Relaxed structures from a DFT study of an adlayer of PF3 on Si-terminated MnP-type RhSi(011) (axes b < a < c)

They can include metastable forms and reference structures, such as a clean host or a free molecule. Learned potentials proposed many of the starting structures, and made any amorphous part.

A slab (F3PRh48Si48), relaxed in rev-vdW-DF2 with the first 48 atoms held:
100
Lattice="13.2151 0 0 -5.5688 11.9845 0 0 0 25" pbc="T T F"
Si 12.645 1.027 6
Si 5.431 1.414 6
Si 7.949 4.023 6
Si 0.735 4.41 6
Si 3.253 7.019 6
Si 9.255 7.406 6
Si -1.443 10.016 6
Si 4.559 10.403 6
Rh 10.353 0.718 6.726
Rh 1.421 2.201 6.726
Rh 5.657 3.714 6.726
Rh 9.94 5.197 6.726
Rh 0.961 6.71 6.726
Rh 5.244 8.194 6.726
Rh -3.735 9.707 6.726
Rh 0.548 11.19 6.726
Rh 3.475 0.243 6.992
Rh 7.711 1.756 6.992
Rh -1.221 3.239 6.992
Rh 3.015 4.752 6.992
Rh 7.298 6.235 6.992
Rh -1.681 7.748 6.992
Rh 2.602 9.231 6.992
Rh 6.838 10.744 6.992
Si 3.701 2.543 7.718
Si 9.702 2.93 7.718
Si -0.995 5.539 7.718
Si 5.006 5.926 7.718
Si 7.524 8.535 7.718
Si 0.31 8.922 7.718
Si 2.828 11.531 7.718
Si -4.386 11.918 7.718
Si 0.161 2.173 8.795
Si 6.162 2.559 8.795
Si 8.68 5.169 8.795
Si 1.466 5.556 8.795
Si 3.984 8.165 8.795
Si -3.23 8.552 8.795
Si -0.712 11.161 8.795
Si 5.289 11.548 8.795
Rh 6.848 0.35 9.521
Rh 11.084 1.863 9.521
Rh 2.152 3.346 9.521
Rh 6.388 4.859 9.521
Rh -2.544 6.343 9.521
Rh 1.692 7.856 9.521
Rh 5.975 9.339 9.521
Rh -3.004 10.852 9.521
Rh 4.216 1.397 9.729
Rh 8.443 2.921 9.728
Rh -0.474 4.391 9.731
Rh 3.747 5.915 9.734
Rh 8.047 7.39 9.735
Rh -0.95 8.908 9.73
Rh 3.351 10.384 9.732
Rh 7.572 11.908 9.74
Si 9.127 0.708 10.469
Si 1.901 1.096 10.525
Si 4.432 3.703 10.478
Si 10.451 4.082 10.486
Si -0.265 6.701 10.481
Si 5.754 7.078 10.487
Si 8.253 9.696 10.492
Si 1.055 10.07 10.483
Si 11.733 0.798 11.645
Si 5.607 0.461 11.652
Si 0.929 3.448 11.651
Si 7.021 3.803 11.659
Si 9.449 6.467 11.664
Si 2.325 6.793 11.664
Si 4.76 9.454 11.66
Si -2.377 9.782 11.653
Rh 7.712 1.58 12.245
Rh 3.294 0.183 12.252
Rh -1.368 3.163 12.279
Rh 3.022 4.573 12.269
Rh 7.15 6.172 12.274
Rh -1.67 7.577 12.27
Rh 2.451 9.166 12.265
Rh 6.85 10.579 12.28
Rh 5.033 2.642 12.497
Rh 9.243 4.171 12.508
Rh 0.33 5.634 12.491
Rh 4.55 7.167 12.509
Rh 8.844 8.638 12.517
Rh -0.156 10.16 12.504
Rh 4.155 11.633 12.484
Rh 0.687 1.186 12.797
Si 9.927 1.954 13.007
Si 2.761 2.352 13.049
Si 5.252 4.953 13.038
Si -1.973 5.348 13.045
Si 0.557 7.945 13.04
Si 1.845 11.34 13.035
Si 6.543 8.346 13.07
Si -4.119 10.921 13.072
P 0.018 1.425 14.903
F 11.798 1.001 15.434
F 0.066 2.866 15.556
F 0.857 0.683 16.029

A slab (F3PRh48Si48), relaxed in rev-vdW-DF2 with the first 48 atoms held:
100
Lattice="13.2151 0 0 -5.5688 11.9845 0 0 0 25" pbc="T T F"
Si 12.645 1.027 6
Si 5.431 1.414 6
Si 7.949 4.023 6
Si 0.735 4.41 6
Si 3.253 7.019 6
Si 9.255 7.406 6
Si -1.443 10.016 6
Si 4.559 10.403 6
Rh 10.353 0.718 6.726
Rh 1.421 2.201 6.726
Rh 5.657 3.714 6.726
Rh 9.94 5.197 6.726
Rh 0.961 6.71 6.726
Rh 5.244 8.194 6.726
Rh -3.735 9.707 6.726
Rh 0.548 11.19 6.726
Rh 3.475 0.243 6.992
Rh 7.711 1.756 6.992
Rh -1.221 3.239 6.992
Rh 3.015 4.752 6.992
Rh 7.298 6.235 6.992
Rh -1.681 7.748 6.992
Rh 2.602 9.231 6.992
Rh 6.838 10.744 6.992
Si 3.701 2.543 7.718
Si 9.702 2.93 7.718
Si -0.995 5.539 7.718
Si 5.006 5.926 7.718
Si 7.524 8.535 7.718
Si 0.31 8.922 7.718
Si 2.828 11.531 7.718
Si -4.386 11.918 7.718
Si 0.161 2.173 8.795
Si 6.162 2.559 8.795
Si 8.68 5.169 8.795
Si 1.466 5.556 8.795
Si 3.984 8.165 8.795
Si -3.23 8.552 8.795
Si -0.712 11.161 8.795
Si 5.289 11.548 8.795
Rh 6.848 0.35 9.521
Rh 11.084 1.863 9.521
Rh 2.152 3.346 9.521
Rh 6.388 4.859 9.521
Rh -2.544 6.343 9.521
Rh 1.692 7.856 9.521
Rh 5.975 9.339 9.521
Rh -3.004 10.852 9.521
Rh 4.221 1.401 9.73
Rh 8.443 2.92 9.735
Rh -0.463 4.403 9.741
Rh 8.047 7.387 9.731
Rh -0.946 8.914 9.736
Rh 3.35 10.387 9.738
Rh 7.573 11.914 9.739
Rh 3.734 5.887 9.812
Si 9.124 0.713 10.487
Si 1.937 1.083 10.473
Si 4.432 3.688 10.502
Si 10.455 4.077 10.486
Si -0.262 6.708 10.475
Si 5.768 7.077 10.483
Si 8.254 9.697 10.483
Si 1.062 10.078 10.49
Si 0.945 3.476 11.641
Si 2.334 6.826 11.649
Si 5.63 0.497 11.66
Si 11.709 0.81 11.666
Si 7.027 3.809 11.651
Si 9.46 6.463 11.657
Si 4.754 9.469 11.665
Si -2.368 9.78 11.661
Rh 3.339 0.159 12.255
Rh 7.713 1.607 12.277
Rh -1.361 3.175 12.273
Rh 7.171 6.178 12.275
Rh -1.665 7.572 12.262
Rh 2.458 9.177 12.284
Rh 6.851 10.584 12.271
Rh 0.735 1.173 12.494
Rh 5.001 2.688 12.537
Rh 9.251 4.173 12.508
Rh 0.328 5.65 12.529
Rh 4.567 7.17 12.499
Rh 8.852 8.638 12.504
Rh -0.143 10.174 12.509
Rh 4.147 11.645 12.508
Rh 2.953 4.659 12.647
Si 2.735 2.28 13.043
Si 0.548 7.972 13.032
Si 6.549 8.356 13.043
Si -4.135 10.938 13.038
Si 1.845 11.355 13.05
Si 9.951 1.962 13.053
Si 5.332 4.971 13.078
Si -1.975 5.346 13.057
P 2.341 5.048 14.716
F 2.223 6.503 15.324
F 1.04 4.417 15.36
F 3.354 4.491 15.803

A slab (F3PRh48Si48), relaxed in rev-vdW-DF2 with the first 48 atoms held:
100
Lattice="13.2151 0 0 -5.5688 11.9845 0 0 0 25" pbc="T T F"
Si 12.645 1.027 6
Si 5.431 1.414 6
Si 7.949 4.023 6
Si 0.735 4.41 6
Si 3.253 7.019 6
Si 9.255 7.406 6
Si -1.443 10.016 6
Si 4.559 10.403 6
Rh 10.353 0.718 6.726
Rh 1.421 2.201 6.726
Rh 5.657 3.714 6.726
Rh 9.94 5.197 6.726
Rh 0.961 6.71 6.726
Rh 5.244 8.194 6.726
Rh -3.735 9.707 6.726
Rh 0.548 11.19 6.726
Rh 3.475 0.243 6.992
Rh 7.711 1.756 6.992
Rh -1.221 3.239 6.992
Rh 3.015 4.752 6.992
Rh 7.298 6.235 6.992
Rh -1.681 7.748 6.992
Rh 2.602 9.231 6.992
Rh 6.838 10.744 6.992
Si 3.701 2.543 7.718
Si 9.702 2.93 7.718
Si -0.995 5.539 7.718
Si 5.006 5.926 7.718
Si 7.524 8.535 7.718
Si 0.31 8.922 7.718
Si 2.828 11.531 7.718
Si -4.386 11.918 7.718
Si 0.161 2.173 8.795
Si 6.162 2.559 8.795
Si 8.68 5.169 8.795
Si 1.466 5.556 8.795
Si 3.984 8.165 8.795
Si -3.23 8.552 8.795
Si -0.712 11.161 8.795
Si 5.289 11.548 8.795
Rh 6.848 0.35 9.521
Rh 11.084 1.863 9.521
Rh 2.152 3.346 9.521
Rh 6.388 4.859 9.521
Rh -2.544 6.343 9.521
Rh 1.692 7.856 9.521
Rh 5.975 9.339 9.521
Rh -3.004 10.852 9.521
Rh 4.223 1.4 9.736
Rh 8.448 2.92 9.73
Rh 3.748 5.917 9.737
Rh 8.046 7.389 9.734
Rh -0.952 8.912 9.731
Rh 3.353 10.39 9.738
Rh 7.574 11.922 9.74
Rh -0.494 4.369 9.812
Si 9.122 0.715 10.473
Si 1.934 1.091 10.476
Si 4.432 3.712 10.49
Si 10.434 4.074 10.502
Si -0.272 6.715 10.483
Si 5.757 7.077 10.487
Si 8.248 9.701 10.486
Si 1.056 10.073 10.483
Si 11.711 0.828 11.642
Si 5.608 0.476 11.661
Si 0.947 3.495 11.651
Si 7.035 3.817 11.659
Si 9.449 6.481 11.651
Si 2.324 6.804 11.664
Si 4.756 9.463 11.666
Si -2.385 9.805 11.657
Rh 3.31 0.183 12.263
Rh 7.694 1.597 12.255
Rh 3.027 4.598 12.283
Rh 7.163 6.174 12.277
Rh -1.679 7.609 12.275
Rh 2.452 9.175 12.271
Rh 6.841 10.592 12.272
Rh 0.728 1.182 12.53
Rh 5.028 2.659 12.509
Rh 9.286 4.171 12.537
Rh 0.319 5.665 12.5
Rh 4.554 7.17 12.508
Rh 8.842 8.65 12.508
Rh -0.156 10.17 12.505
Rh 4.141 11.647 12.494
Rh -1.277 3.146 12.654
Si 9.872 1.944 13.042
Si 2.741 2.359 13.033
Si 5.261 4.961 13.049
Si 0.559 7.962 13.044
Si 1.835 11.346 13.039
Si -1.998 5.433 13.079
Si 6.542 8.354 13.053
Si -4.147 10.949 13.056
P -0.676 2.762 14.726
F 0.694 3.263 15.335
F 12.51 1.318 15.372
F 11.608 3.451 15.812

A slab (F6P2Rh48Si48), relaxed in rev-vdW-DF2 with the first 48 atoms held:
104
Lattice="13.2151 0 0 -5.5688 11.9845 0 0 0 25" pbc="T T F"
Si 12.645 1.027 6
Si 5.431 1.414 6
Si 7.949 4.023 6
Si 0.735 4.41 6
Si 3.253 7.019 6
Si 9.255 7.406 6
Si -1.443 10.016 6
Si 4.559 10.403 6
Rh 10.353 0.718 6.726
Rh 1.421 2.201 6.726
Rh 5.657 3.714 6.726
Rh 9.94 5.197 6.726
Rh 0.961 6.71 6.726
Rh 5.244 8.194 6.726
Rh -3.735 9.707 6.726
Rh 0.548 11.19 6.726
Rh 3.475 0.243 6.992
Rh 7.711 1.756 6.992
Rh -1.221 3.239 6.992
Rh 3.015 4.752 6.992
Rh 7.298 6.235 6.992
Rh -1.681 7.748 6.992
Rh 2.602 9.231 6.992
Rh 6.838 10.744 6.992
Si 3.701 2.543 7.718
Si 9.702 2.93 7.718
Si -0.995 5.539 7.718
Si 5.006 5.926 7.718
Si 7.524 8.535 7.718
Si 0.31 8.922 7.718
Si 2.828 11.531 7.718
Si -4.386 11.918 7.718
Si 0.161 2.173 8.795
Si 6.162 2.559 8.795
Si 8.68 5.169 8.795
Si 1.466 5.556 8.795
Si 3.984 8.165 8.795
Si -3.23 8.552 8.795
Si -0.712 11.161 8.795
Si 5.289 11.548 8.795
Rh 6.848 0.35 9.521
Rh 11.084 1.863 9.521
Rh 2.152 3.346 9.521
Rh 6.388 4.859 9.521
Rh -2.544 6.343 9.521
Rh 1.692 7.856 9.521
Rh 5.975 9.339 9.521
Rh -3.004 10.852 9.521
Rh 4.215 1.397 9.728
Rh 8.445 2.92 9.732
Rh -0.474 4.394 9.737
Rh 3.747 5.911 9.733
Rh 8.048 7.39 9.736
Rh -0.948 8.906 9.738
Rh 3.344 10.385 9.729
Rh 7.571 11.907 9.734
Si 9.13 0.705 10.463
Si 1.898 1.099 10.53
Si 4.432 3.703 10.474
Si 10.453 4.082 10.49
Si -0.266 6.7 10.489
Si 5.752 7.074 10.486
Si 8.252 9.695 10.475
Si 1.026 10.081 10.525
Si 5.611 0.435 11.639
Si 11.74 0.802 11.642
Si 4.743 9.439 11.648
Si -2.354 9.776 11.635
Si 0.932 3.446 11.654
Si 7.026 3.797 11.66
Si 9.459 6.458 11.66
Si 2.323 6.782 11.653
Rh 7.713 1.566 12.247
Rh 2.424 9.169 12.249
Rh 3.301 0.171 12.253
Rh -1.364 3.163 12.293
Rh 3.026 4.568 12.27
Rh 7.152 6.17 12.273
Rh -1.665 7.579 12.284
Rh 6.845 10.572 12.257
Rh 5.035 2.627 12.479
Rh 9.247 4.167 12.513
Rh 0.329 5.631 12.499
Rh 4.543 7.158 12.508
Rh 8.849 8.634 12.492
Rh 4.164 11.623 12.474
Rh 0.692 1.186 12.806
Rh -0.192 10.17 12.796
Si 9.932 1.948 13.003
Si 5.257 4.943 13.033
Si -4.143 10.919 13.025
Si 1.886 11.336 13.04
Si 2.765 2.349 13.051
Si -1.972 5.348 13.069
Si 0.58 7.919 13.069
Si 6.541 8.343 13.056
P 0.027 1.391 14.92
P -0.87 10.421 14.9
F 11.808 0.955 15.441
F -2.305 10 15.43
F -0.822 11.865 15.545
F 0.067 2.824 15.59
F 0.871 0.637 16.032
F -0.033 9.682 16.03

A slab (F6P2Rh48Si48), relaxed in rev-vdW-DF2 with the first 48 atoms held:
104
Lattice="13.2151 0 0 -5.5688 11.9845 0 0 0 25" pbc="T T F"
Si 12.645 1.027 6
Si 5.431 1.414 6
Si 7.949 4.023 6
Si 0.735 4.41 6
Si 3.253 7.019 6
Si 9.255 7.406 6
Si -1.443 10.016 6
Si 4.559 10.403 6
Rh 10.353 0.718 6.726
Rh 1.421 2.201 6.726
Rh 5.657 3.714 6.726
Rh 9.94 5.197 6.726
Rh 0.961 6.71 6.726
Rh 5.244 8.194 6.726
Rh -3.735 9.707 6.726
Rh 0.548 11.19 6.726
Rh 3.475 0.243 6.992
Rh 7.711 1.756 6.992
Rh -1.221 3.239 6.992
Rh 3.015 4.752 6.992
Rh 7.298 6.235 6.992
Rh -1.681 7.748 6.992
Rh 2.602 9.231 6.992
Rh 6.838 10.744 6.992
Si 3.701 2.543 7.718
Si 9.702 2.93 7.718
Si -0.995 5.539 7.718
Si 5.006 5.926 7.718
Si 7.524 8.535 7.718
Si 0.31 8.922 7.718
Si 2.828 11.531 7.718
Si -4.386 11.918 7.718
Si 0.161 2.173 8.795
Si 6.162 2.559 8.795
Si 8.68 5.169 8.795
Si 1.466 5.556 8.795
Si 3.984 8.165 8.795
Si -3.23 8.552 8.795
Si -0.712 11.161 8.795
Si 5.289 11.548 8.795
Rh 6.848 0.35 9.521
Rh 11.084 1.863 9.521
Rh 2.152 3.346 9.521
Rh 6.388 4.859 9.521
Rh -2.544 6.343 9.521
Rh 1.692 7.856 9.521
Rh 5.975 9.339 9.521
Rh -3.004 10.852 9.521
Rh 4.216 1.399 9.732
Rh 8.444 2.916 9.727
Rh -0.474 4.39 9.732
Rh 3.75 5.914 9.742
Rh 8.039 7.391 9.732
Rh -0.948 8.909 9.727
Rh 3.349 10.382 9.731
Rh 7.573 11.907 9.742
Si 9.127 0.707 10.466
Si 1.901 1.097 10.529
Si 4.432 3.7 10.484
Si 10.448 4.079 10.485
Si -0.265 6.699 10.465
Si 5.724 7.089 10.529
Si 8.256 9.692 10.483
Si 1.056 10.071 10.485
Si 11.734 0.792 11.643
Si 0.936 3.436 11.648
Si 7.018 3.791 11.648
Si 2.342 6.784 11.643
Si 4.759 9.428 11.648
Si -2.374 9.784 11.648
Si 5.609 0.459 11.652
Si 9.432 6.451 11.652
Rh 7.715 1.574 12.247
Rh -1.677 7.566 12.248
Rh 3.297 0.184 12.261
Rh -1.369 3.16 12.277
Rh 3.025 4.571 12.277
Rh 7.121 6.176 12.26
Rh 2.454 9.153 12.277
Rh 6.847 10.562 12.276
Rh 5.03 2.637 12.507
Rh 9.235 4.162 12.507
Rh 0.334 5.626 12.468
Rh 8.853 8.63 12.506
Rh -0.157 10.155 12.507
Rh 4.157 11.618 12.469
Rh 0.685 1.179 12.797
Rh 4.508 7.171 12.797
Si 9.93 1.944 13.003
Si -1.977 5.343 13.035
Si 0.538 7.937 13.003
Si 1.847 11.336 13.035
Si 2.761 2.35 13.074
Si 5.274 4.924 13.064
Si 6.585 8.342 13.074
Si -4.118 10.916 13.064
P 0.008 1.406 14.904
P 3.831 7.397 14.904
F 11.788 0.972 15.423
F 2.395 6.968 15.423
F 0.043 2.846 15.559
F 3.873 8.836 15.561
F 0.845 0.665 16.031
F 4.668 6.652 16.029

A slab (F6P2Rh48Si48), relaxed in rev-vdW-DF2 with the first 48 atoms held:
104
Lattice="13.2151 0 0 -5.5688 11.9845 0 0 0 25" pbc="T T F"
Si 12.645 1.027 6
Si 5.431 1.414 6
Si 7.949 4.023 6
Si 0.735 4.41 6
Si 3.253 7.019 6
Si 9.255 7.406 6
Si -1.443 10.016 6
Si 4.559 10.403 6
Rh 10.353 0.718 6.726
Rh 1.421 2.201 6.726
Rh 5.657 3.714 6.726
Rh 9.94 5.197 6.726
Rh 0.961 6.71 6.726
Rh 5.244 8.194 6.726
Rh -3.735 9.707 6.726
Rh 0.548 11.19 6.726
Rh 3.475 0.243 6.992
Rh 7.711 1.756 6.992
Rh -1.221 3.239 6.992
Rh 3.015 4.752 6.992
Rh 7.298 6.235 6.992
Rh -1.681 7.748 6.992
Rh 2.602 9.231 6.992
Rh 6.838 10.744 6.992
Si 3.701 2.543 7.718
Si 9.702 2.93 7.718
Si -0.995 5.539 7.718
Si 5.006 5.926 7.718
Si 7.524 8.535 7.718
Si 0.31 8.922 7.718
Si 2.828 11.531 7.718
Si -4.386 11.918 7.718
Si 0.161 2.173 8.795
Si 6.162 2.559 8.795
Si 8.68 5.169 8.795
Si 1.466 5.556 8.795
Si 3.984 8.165 8.795
Si -3.23 8.552 8.795
Si -0.712 11.161 8.795
Si 5.289 11.548 8.795
Rh 6.848 0.35 9.521
Rh 11.084 1.863 9.521
Rh 2.152 3.346 9.521
Rh 6.388 4.859 9.521
Rh -2.544 6.343 9.521
Rh 1.692 7.856 9.521
Rh 5.975 9.339 9.521
Rh -3.004 10.852 9.521
Rh 4.222 1.397 9.728
Rh 8.445 2.92 9.739
Rh -0.475 4.394 9.739
Rh 3.746 5.912 9.731
Rh 8.044 7.387 9.732
Rh -0.94 8.909 9.746
Rh 3.343 10.387 9.731
Rh 7.57 11.909 9.729
Si 9.128 0.709 10.481
Si 1.93 1.086 10.47
Si 4.43 3.708 10.484
Si 10.447 4.083 10.492
Si -0.245 6.677 10.534
Si 5.751 7.075 10.481
Si 8.252 9.693 10.467
Si 1.031 10.087 10.514
Si 5.626 0.46 11.646
Si 0.915 3.493 11.645
Si 9.446 6.45 11.65
Si 2.301 6.781 11.642
Si -2.364 9.765 11.633
Si 11.706 0.813 11.655
Si 7.018 3.8 11.665
Si 4.731 9.451 11.652
Rh 6.838 10.571 12.245
Rh 3.322 0.158 12.257
Rh 7.717 1.583 12.279
Rh -1.369 3.184 12.28
Rh 3.011 4.585 12.286
Rh 7.142 6.172 12.27
Rh -1.652 7.557 12.27
Rh 2.413 9.17 12.254
Rh 0.718 1.177 12.487
Rh 5.021 2.639 12.495
Rh 9.242 4.165 12.517
Rh 4.529 7.162 12.492
Rh 8.85 8.627 12.482
Rh 4.158 11.633 12.5
Rh 0.348 5.613 12.832
Rh -0.198 10.176 12.785
Si 2.723 2.334 13.006
Si 5.25 4.952 13.043
Si 6.533 8.345 13.033
Si -4.164 10.94 12.996
Si 1.884 11.345 13.037
Si 9.949 1.957 13.062
Si -2.014 5.358 13.096
Si 0.561 7.958 13.063
P 0.859 5.077 14.923
P -0.881 10.417 14.885
F 1.064 3.59 15.434
F -2.315 9.99 15.411
F -0.831 11.854 15.543
F 2.154 5.708 15.576
F -0.042 9.667 16.006
F -0.16 5.525 16.055

A slab (F6P2Rh48Si48), relaxed in rev-vdW-DF2 with the first 48 atoms held:
104
Lattice="13.2151 0 0 -5.5688 11.9845 0 0 0 25" pbc="T T F"
Si 12.645 1.027 6
Si 5.431 1.414 6
Si 7.949 4.023 6
Si 0.735 4.41 6
Si 3.253 7.019 6
Si 9.255 7.406 6
Si -1.443 10.016 6
Si 4.559 10.403 6
Rh 10.353 0.718 6.726
Rh 1.421 2.201 6.726
Rh 5.657 3.714 6.726
Rh 9.94 5.197 6.726
Rh 0.961 6.71 6.726
Rh 5.244 8.194 6.726
Rh -3.735 9.707 6.726
Rh 0.548 11.19 6.726
Rh 3.475 0.243 6.992
Rh 7.711 1.756 6.992
Rh -1.221 3.239 6.992
Rh 3.015 4.752 6.992
Rh 7.298 6.235 6.992
Rh -1.681 7.748 6.992
Rh 2.602 9.231 6.992
Rh 6.838 10.744 6.992
Si 3.701 2.543 7.718
Si 9.702 2.93 7.718
Si -0.995 5.539 7.718
Si 5.006 5.926 7.718
Si 7.524 8.535 7.718
Si 0.31 8.922 7.718
Si 2.828 11.531 7.718
Si -4.386 11.918 7.718
Si 0.161 2.173 8.795
Si 6.162 2.559 8.795
Si 8.68 5.169 8.795
Si 1.466 5.556 8.795
Si 3.984 8.165 8.795
Si -3.23 8.552 8.795
Si -0.712 11.161 8.795
Si 5.289 11.548 8.795
Rh 6.848 0.35 9.521
Rh 11.084 1.863 9.521
Rh 2.152 3.346 9.521
Rh 6.388 4.859 9.521
Rh -2.544 6.343 9.521
Rh 1.692 7.856 9.521
Rh 5.975 9.339 9.521
Rh -3.004 10.852 9.521
Rh 4.217 1.396 9.729
Rh 8.444 2.918 9.734
Rh -0.481 4.393 9.729
Rh 3.749 5.916 9.732
Rh 8.045 7.39 9.737
Rh -0.949 8.907 9.733
Rh 3.352 10.386 9.736
Rh 7.571 11.902 9.737
Si 9.125 0.707 10.475
Si 1.898 1.093 10.524
Si 4.433 3.701 10.463
Si 10.418 4.095 10.53
Si -0.264 6.699 10.474
Si 5.757 7.078 10.49
Si 8.253 9.697 10.488
Si 1.056 10.07 10.486
Si 5.616 0.45 11.648
Si 11.734 0.787 11.635
Si 0.915 3.431 11.64
Si 7.043 3.798 11.642
Si 9.45 6.442 11.653
Si 2.329 6.793 11.66
Si 4.763 9.454 11.66
Si -2.373 9.778 11.653
Rh 3.297 0.18 12.249
Rh 3.016 4.562 12.247
Rh 7.717 1.583 12.257
Rh -1.396 3.167 12.255
Rh 7.155 6.159 12.293
Rh -1.671 7.564 12.27
Rh 2.456 9.165 12.273
Rh 6.854 10.575 12.283
Rh 5.037 2.634 12.475
Rh 0.339 5.623 12.478
Rh 4.551 7.163 12.513
Rh 8.847 8.627 12.499
Rh -0.153 10.154 12.508
Rh 4.153 11.63 12.492
Rh 0.681 1.181 12.796
Rh 9.21 4.182 12.805
Si 9.945 1.93 13.026
Si 2.759 2.348 13.04
Si 5.236 4.944 13.003
Si 0.561 7.939 13.033
Si -1.931 5.345 13.051
Si 6.547 8.343 13.069
Si -4.116 10.914 13.069
Si 1.845 11.339 13.056
P 0.005 1.423 14.902
P 8.542 4.388 14.918
F 11.794 0.975 15.434
F 7.111 3.943 15.438
F 0.027 2.867 15.548
F 8.573 5.821 15.587
F 0.859 0.7 16.028
F 9.391 3.64 16.031

A slab (F9P3Rh48Si48), relaxed in rev-vdW-DF2 with the first 48 atoms held:
108
Lattice="13.2151 0 0 -5.5688 11.9845 0 0 0 25" pbc="T T F"
Si 12.645 1.027 6
Si 5.431 1.414 6
Si 7.949 4.023 6
Si 0.735 4.41 6
Si 3.253 7.019 6
Si 9.255 7.406 6
Si -1.443 10.016 6
Si 4.559 10.403 6
Rh 10.353 0.718 6.726
Rh 1.421 2.201 6.726
Rh 5.657 3.714 6.726
Rh 9.94 5.197 6.726
Rh 0.961 6.71 6.726
Rh 5.244 8.194 6.726
Rh -3.735 9.707 6.726
Rh 0.548 11.19 6.726
Rh 3.475 0.243 6.992
Rh 7.711 1.756 6.992
Rh -1.221 3.239 6.992
Rh 3.015 4.752 6.992
Rh 7.298 6.235 6.992
Rh -1.681 7.748 6.992
Rh 2.602 9.231 6.992
Rh 6.838 10.744 6.992
Si 3.701 2.543 7.718
Si 9.702 2.93 7.718
Si -0.995 5.539 7.718
Si 5.006 5.926 7.718
Si 7.524 8.535 7.718
Si 0.31 8.922 7.718
Si 2.828 11.531 7.718
Si -4.386 11.918 7.718
Si 0.161 2.173 8.795
Si 6.162 2.559 8.795
Si 8.68 5.169 8.795
Si 1.466 5.556 8.795
Si 3.984 8.165 8.795
Si -3.23 8.552 8.795
Si -0.712 11.161 8.795
Si 5.289 11.548 8.795
Rh 6.848 0.35 9.521
Rh 11.084 1.863 9.521
Rh 2.152 3.346 9.521
Rh 6.388 4.859 9.521
Rh -2.544 6.343 9.521
Rh 1.692 7.856 9.521
Rh 5.975 9.339 9.521
Rh -3.004 10.852 9.521
Rh 4.216 1.395 9.728
Rh 8.446 2.918 9.738
Rh -0.48 4.395 9.733
Rh 3.75 5.911 9.73
Rh 8.046 7.388 9.738
Rh -0.946 8.906 9.74
Rh 3.344 10.386 9.732
Rh 7.571 11.901 9.732
Si 9.129 0.703 10.467
Si 1.896 1.095 10.529
Si 4.433 3.701 10.459
Si 10.42 4.095 10.535
Si -0.264 6.698 10.479
Si 5.754 7.075 10.49
Si 8.253 9.695 10.472
Si 1.027 10.082 10.528
Si 5.617 0.423 11.636
Si 11.74 0.791 11.632
Si 0.916 3.429 11.642
Si 7.045 3.792 11.641
Si 2.327 6.783 11.648
Si 4.745 9.438 11.648
Si -2.353 9.77 11.634
Si 9.457 6.431 11.651
Rh 3.301 0.168 12.25
Rh 3.02 4.556 12.248
Rh 7.716 1.566 12.254
Rh -1.392 3.167 12.265
Rh 7.155 6.156 12.291
Rh -1.668 7.562 12.278
Rh 2.428 9.168 12.257
Rh 6.847 10.566 12.26
Rh 5.038 2.619 12.457
Rh 0.337 5.621 12.486
Rh 4.543 7.153 12.512
Rh 8.851 8.621 12.476
Rh 4.162 11.62 12.482
Rh 0.684 1.18 12.804
Rh 9.209 4.175 12.805
Rh -0.193 10.161 12.795
Si 9.948 1.924 13.018
Si 2.762 2.344 13.041
Si 5.239 4.933 12.999
Si -4.141 10.912 13.022
Si -1.93 5.343 13.073
Si 0.581 7.912 13.06
Si 6.543 8.339 13.056
Si 1.887 11.334 13.062
P 0.014 1.403 14.917
P 8.54 4.371 14.92
P -0.873 10.404 14.902
F 11.794 0.975 15.44
F 7.106 3.931 15.435
F -2.311 9.985 15.425
F -0.824 11.847 15.548
F 0.06 2.84 15.577
F 8.577 5.802 15.593
F 0.855 0.651 16.032
F 9.384 3.615 16.03
F -0.041 9.661 16.031
